Relaxed structures: Fm-3m Ar(110) on P21/c La2Si2O7(001)

5 cells of Ar(110) on 2 of La2Si2O7(001), with [001] along [100]; the film is strained by +4.8% and −4.4% in the plane and −0.9% along its normal. The learned potential PET-MAD placed the film on the substrate, for up to three pairs of terminations. DFT then relaxed up to 6 Å on each side of the interface, with the rest of the substrate held and the rest of the film rigid, and the same atoms of each slab alone.

The interface (Ar50La24O84Si24), relaxed in r2SCAN+rVV10:
182
Lattice="5.4243 0 0 0 17.4915 0 0 0 51.84" pbc="T T F"
O 3.498 3.251 6.532
O 3.498 11.997 6.532
La 1.684 2.153 7.07
La 1.684 10.898 7.07
O 0.544 3.92 7.156
O 0.544 12.666 7.156
Si 4.408 4.219 7.475
O 4.05 5.777 7.51
Si 4.408 12.964 7.475
O 4.05 14.523 7.51
O 0.098 1.232 8.744
O 1.246 6.981 8.681
O 0.098 9.978 8.744
O 1.246 15.727 8.681
La 4.316 7.543 8.767
La 4.316 16.289 8.767
O 2.94 1.236 8.977
O 4.152 3.617 9.019
O 2.94 9.982 8.977
O 4.152 12.363 9.019
Si 4.285 2.062 9.444
Si 4.285 10.808 9.444
Si 1.471 6.635 10.223
Si 1.471 15.381 10.223
O 1.414 5.079 10.694
O 2.853 7.35 10.727
O 1.414 13.825 10.694
O 2.853 16.096 10.727
O 0.222 7.448 10.949
O 0.222 16.194 10.949
La 1.464 0.928 10.992
O 4.529 1.913 11.03
La 1.464 9.674 10.992
O 4.529 10.659 11.03
O 1.965 2.873 12.121
O 1.965 11.619 12.121
Si 1.575 4.435 12.185
Si 1.575 13.181 12.185
La 4.201 7.076 12.872
La 4.201 15.822 12.872
O 2.808 5.109 13
O 2.808 13.854 13
O 0.219 4.668 13.066
O 0.219 13.414 13.066
O 2.728 0.295 13.163
O 0.138 0.736 13.229
O 2.728 9.041 13.163
O 0.138 9.482 13.229
La 4.169 2.703 13.356
La 4.169 11.449 13.356
Si 1.371 0.062 14.043
Si 1.371 8.808 14.043
O 0.981 7.246 14.107
O 0.981 15.992 14.107
La 1.494 5.317 15.227
O 3.78 6.428 15.171
La 1.494 14.063 15.227
O 3.78 15.173 15.171
O 2.77 3.097 15.362
O 2.77 11.843 15.362
O 1.542 0.685 15.536
O 1.542 9.431 15.536
O 0.181 3.019 15.618
O 0.181 11.764 15.618
Si 1.545 2.225 16.043
Si 1.545 10.971 16.043
Si 4.066 6.52 16.754
Si 4.066 15.266 16.754
O 0.006 5.727 17.178
O 0.006 14.473 17.178
O 4.07 8.061 17.26
O 4.07 16.806 17.26
O 2.841 5.648 17.434
O 2.841 14.394 17.434
O 1.832 2.318 17.625
La 4.117 3.428 17.57
O 1.832 11.064 17.625
La 4.117 12.174 17.57
O 4.63 1.5 18.69
O 4.63 10.246 18.69
Si 4.24 8.684 18.754
Si 4.24 17.43 18.754
La 1.442 6.043 19.441
La 1.442 14.788 19.441
O 0.049 8.01 19.568
O 2.884 8.451 19.634
O 0.049 16.756 19.568
O 2.884 17.197 19.634
O 5.393 4.078 19.731
O 5.393 12.824 19.731
O 2.803 3.637 19.797
O 2.803 12.383 19.797
La 1.41 1.67 19.924
La 1.41 10.415 19.924
Si 4.039 4.298 20.626
Si 4.039 13.04 20.628
O 3.65 5.863 20.706
O 3.653 14.605 20.716
O 5.371 1.286 21.843
O 0.999 6.636 21.799
La 4.154 7.816 21.795
O 5.374 10.023 21.843
O 1.013 15.414 21.787
La 4.15 16.568 21.793
O 2.737 1.43 22.082
O 4.213 3.673 22.128
O 2.738 10.165 22.081
O 4.215 12.406 22.128
Si 4.137 2.11 22.585
Si 4.137 10.844 22.586
Si 1.289 6.649 23.381
Si 1.29 15.415 23.371
O 2.571 7.621 23.749
O 2.568 16.386 23.756
O 1.714 5.212 24.039
O 1.708 13.971 24.012
O 5.421 16.16 24.042
La 1.282 1.174 24.054
O 4.377 1.758 24.123
O 0.003 7.404 24.057
La 1.283 9.908 24.055
O 4.377 10.479 24.122
O 1.596 11.659 25.327
O 1.583 2.9 25.372
Si 1.176 13.201 25.439
Si 1.18 4.449 25.473
O 5.014 4.694 25.533
O 5.008 13.426 25.506
La 3.704 6.363 25.592
La 3.709 15.108 25.586
O 1.96 14.089 26.548
O 1.974 5.335 26.576
Ar 4.616 0.492 27.092
Ar 4.198 10.596 27.438
Ar 4.934 7.203 28.49
Ar 4.665 3.677 28.618
Ar 4.615 14.614 28.675
Ar 1.939 1.574 29.364
Ar 1.665 12.263 29.524
Ar 2.002 5.256 30.335
Ar 2.121 8.848 30.252
Ar 1.907 15.736 30.473
Ar 4.627 0.225 31.708
Ar 4.738 10.687 31.974
Ar 4.751 7.16 32.128
Ar 4.719 3.664 32.214
Ar 4.674 14.164 32.222
Ar 2.001 1.951 33.927
Ar 2.001 5.449 33.927
Ar 2.001 8.948 33.927
Ar 2.001 12.446 33.927
Ar 2.001 15.944 33.927
Ar 4.713 0.202 35.741
Ar 4.713 3.7 35.741
Ar 4.713 7.198 35.741
Ar 4.713 10.697 35.741
Ar 4.713 14.195 35.741
Ar 2.001 1.951 37.556
Ar 2.001 5.449 37.556
Ar 2.001 8.948 37.556
Ar 2.001 12.446 37.556
Ar 2.001 15.944 37.556
Ar 4.713 0.202 39.37
Ar 4.713 3.7 39.37
Ar 4.713 7.198 39.37
Ar 4.713 10.697 39.37
Ar 4.713 14.195 39.37
Ar 1.987 1.946 41.308
Ar 1.987 5.444 41.308
Ar 1.987 8.943 41.308
Ar 1.987 12.441 41.308
Ar 1.987 15.939 41.308
Ar 4.668 0.189 43.241
Ar 4.668 3.687 43.241
Ar 4.668 7.186 43.241
Ar 4.668 10.684 43.241
Ar 4.668 14.182 43.241
Ar 1.964 1.948 45.101
Ar 1.964 5.447 45.101
Ar 1.964 8.945 45.101
Ar 1.964 12.443 45.101
Ar 1.964 15.941 45.101

The strained slab of Fm-3m Ar(110) alone (Ar50), relaxed in r2SCAN+rVV10:
50
Lattice="5.4243 0 0 0 17.4915 0 0 0 30.24" pbc="T T F"
Ar 4.669 0.152 6.711
Ar 4.663 3.649 6.704
Ar 4.664 7.141 6.706
Ar 4.673 10.649 6.704
Ar 4.684 14.148 6.703
Ar 1.974 1.891 8.565
Ar 1.97 5.388 8.56
Ar 1.981 8.886 8.562
Ar 1.974 12.395 8.561
Ar 1.965 15.894 8.565
Ar 4.712 0.16 10.491
Ar 4.709 3.662 10.491
Ar 4.708 7.161 10.483
Ar 4.703 10.661 10.482
Ar 4.703 14.153 10.487
Ar 2.027 1.924 12.363
Ar 2.027 5.422 12.363
Ar 2.027 8.92 12.363
Ar 2.027 12.419 12.363
Ar 2.027 15.917 12.363
Ar 4.739 0.174 14.178
Ar 4.739 3.673 14.178
Ar 4.739 7.171 14.178
Ar 4.739 10.669 14.178
Ar 4.739 14.168 14.178
Ar 2.027 1.924 15.992
Ar 2.027 5.422 15.992
Ar 2.027 8.92 15.992
Ar 2.027 12.419 15.992
Ar 2.027 15.917 15.992
Ar 4.739 0.174 17.806
Ar 4.739 3.673 17.806
Ar 4.739 7.171 17.806
Ar 4.739 10.669 17.806
Ar 4.739 14.168 17.806
Ar 2.013 1.919 19.744
Ar 2.013 5.417 19.744
Ar 2.013 8.915 19.744
Ar 2.013 12.414 19.744
Ar 2.013 15.912 19.744
Ar 4.694 0.162 21.677
Ar 4.694 3.66 21.677
Ar 4.694 7.158 21.677
Ar 4.694 10.657 21.677
Ar 4.694 14.155 21.677
Ar 1.99 1.921 23.537
Ar 1.99 5.419 23.537
Ar 1.99 8.917 23.537
Ar 1.99 12.416 23.537
Ar 1.99 15.914 23.537
